Relaxed structures from a DFT study of 1,3-dimethylimidazol-2-ylidene adsorbed on amorphous SiO2 with 2.1 OSiMe3 and 2.1 OH per nm²

They can include metastable forms and reference structures, such as a clean host or a free molecule. Learned potentials proposed many of the starting structures, and made any amorphous part.

A slab (C9H36O60Si32), relaxed in r2SCAN+rVV10 with the first 34 atoms held:
137
Lattice="12.0481 0 0 -0.1842 12.0409 0 0 0 31" pbc="T T F"
H 6.495 8.504 5
H 1.397 2.37 5.221
H 5.891 4.253 5.189
H 11.44 11.547 5.236
O 0.269 11.591 5.618
O 0.771 2.226 5.933
O 8.161 3.645 6.092
H 10.633 4.226 6.212
Si 6.606 3.958 6.436
Si 6.571 8.685 6.449
Si 0.771 0.764 6.654
O 7.192 10.182 6.744
H 2.94 4.14 6.884
Si 9.444 3.98 7.027
O 5.941 2.668 7.147
O 7.549 7.546 7.092
O 5.076 8.57 7.086
O 2.237 0.405 7.21
O 6.488 5.182 7.481
O 9.145 0.083 7.704
O 11.695 0.874 7.784
O 9.067 5.368 7.81
O 3.884 10.753 7.875
O 9.703 2.679 7.951
Si 7.654 6.183 7.968
Si 7.948 10.878 8
Si 3.326 0.06 8.346
Si 10.2 1.178 8.301
Si 4.285 9.267 8.312
O 8.806 9.659 8.647
O 2.967 8.441 8.835
O 6.863 11.426 9.101
O 5.329 9.28 9.562
O 2.308 11.819 9.685
Si 3.021 4.283 8.326
O 3.026 5.881 8.442
O 4.473 1.162 8.661
Si 5.368 2.511 8.664
O 4.39 3.742 8.994
O 1.813 3.56 9.134
O 7.342 6.422 9.543
Si 2.857 7.01 9.552
O 6.554 2.62 9.778
O 10.344 1.094 9.909
O 1.406 6.76 10.239
Si 9.193 9.492 10.213
O 10.672 10.037 10.483
O 11.768 3.245 10.582
O 4.137 7.017 10.562
Si 1.339 3.287 10.663
O 9.03 7.974 10.706
Si 7.086 11.484 10.712
O 9.065 3.171 10.765
Si 10.473 2.352 10.938
Si 4.967 8.387 10.908
Si 7.62 2.451 10.987
Si 7.691 7.096 10.967
Si 1.996 0.269 11.138
O 7.915 0.865 11.1
O 8.15 10.35 11.092
O 1.993 1.901 11.224
O 0.303 11.821 11.371
O 6.409 7.965 11.498
O 1.793 4.556 11.599
Si 1.208 6.078 11.7
O 5.807 11.286 11.686
Si 11.363 10.637 11.814
O 3.974 9.217 11.873
O 8.045 6.083 12.171
O 11.755 5.989 12.317
O 2.716 11.571 12.26
O 0.134 9.378 12.425
O 10.704 1.852 12.451
O 7.121 2.88 12.471
O 1.913 7.191 12.666
O 10.263 11.297 12.821
Si 3.333 10.237 12.955
Si 1.083 8.436 13.344
Si 5.891 11.335 13.338
Si 10.216 0.731 13.511
Si 8.339 6.457 13.728
H 7.326 9.631 13.692
O 6.129 0.832 13.796
Si 7.287 1.955 13.815
H 4.159 3.131 13.812
O 8.705 1.179 13.912
Si 11.464 6.219 13.915
O 8.093 8.063 13.949
O 2.236 9.448 13.871
O 7.177 10.57 13.909
O 4.516 10.722 13.926
H 4.839 4.738 14.099
O 9.88 6.198 14.129
O 0.059 7.678 14.36
C 4.378 3.874 14.584
H 8.72 8.474 14.558
H 7.403 4.672 14.746
O 7.374 5.643 14.716
O 0.085 5.062 14.801
O 11.097 0.744 14.858
H 3.423 4.199 15.002
H 10.54 9.618 15.011
O 7.003 2.905 15.093
H 9.034 10.434 15.511
H 1.23 10.947 15.616
H 4.496 0.898 15.824
C 10.06 10.193 15.807
H 1.075 2.483 15.912
H 9.964 3.126 15.942
Si 5.519 3.171 15.877
Si 11.008 11.764 16.173
Si 11.923 4.58 16.383
H 9.458 4.764 16.372
C 0.752 11.397 16.488
C 4.878 1.574 16.588
C 10.177 3.974 16.597
H 1.494 0.259 16.745
C 1.124 3.241 16.697
H 2.137 3.644 16.718
H 10.025 9.568 16.704
H 6.22 5.324 16.888
H 5.657 1.048 17.146
H 4.065 1.79 17.287
C 5.877 4.359 17.258
H 1.181 6.471 17.31
H 11.508 6.853 17.28
H 0.858 10.693 17.318
H 9.376 0.859 17.41
C 0.184 6.057 17.477
C 10.404 0.562 17.634
H 9.998 3.648 17.624
H 0.945 2.75 17.657
H 10.952 1.457 17.931
H 6.644 3.954 17.924
H 4.975 4.52 17.855
H 0.103 5.789 18.533
H 10.195 11.925 18.491
